Relaxed crystal structures

Ga2V4S7 (C2/m), relaxed in r2SCAN:
{"group": "C2/m", "cell": {"a": 6.157, "b": 3.675, "c": 21.206, "beta": 90.38}, "sites": [["Ga", "4i", 0.0068, 0, 0.3694], ["V", "4i", 0.3429, 0, 0.0698], ["V", "4i", 0.3457, 0, 0.2043], ["S", "2a", 0, 0, 0], ["S", "4i", 0.0089, 0, 0.2652], ["S", "4i", 0.3164, 0, 0.864], ["S", "4i", 0.3288, 0, 0.5823]]}

Ga2V4S7 (R3m), relaxed in r2SCAN:
{"group": "R3m", "cell": {"a": 3.611, "c": 63.477}, "sites": [["V", "3a", 0, 0, 0.0228], ["V", "3a", 0, 0, 0.9775], ["V", "3a", 0, 0, 0.0681], ["V", "3a", 0, 0, 0.9322], ["S", "3a", 0, 0, 0.3335], ["S", "3a", 0, 0, 0.7119], ["S", "3a", 0, 0, 0.6218], ["S", "3a", 0, 0, 0.4218], ["S", "3a", 0, 0, 0.2452], ["Ga", "3a", 0, 0, 0.4566], ["Ga", "3a", 0, 0, 0.2104], ["S", "3a", 0, 0, 0.8061], ["S", "3a", 0, 0, 0.5275]]}

Ge2V3S6 (R-3), relaxed in r2SCAN:
{"group": "R-3", "cell": {"a": 6.167, "c": 18.759}, "sites": [["Ge", "6c", 0, 0, 0.0629], ["V", "6c", 0, 0, 0.3321], ["V", "3b", 0, 0, 0.5], ["S", "18f", 0.3533, -0.0057, 0.0845]]}

Sn2V3S6 (R-3), relaxed in r2SCAN:
{"group": "R-3", "cell": {"a": 6.426, "c": 18.603}, "sites": [["Sn", "6c", 0, 0, 0.073], ["V", "6c", 0, 0, 0.3321], ["V", "3b", 0, 0, 0.5], ["S", "18f", 0.376, -0.0072, 0.0854]]}
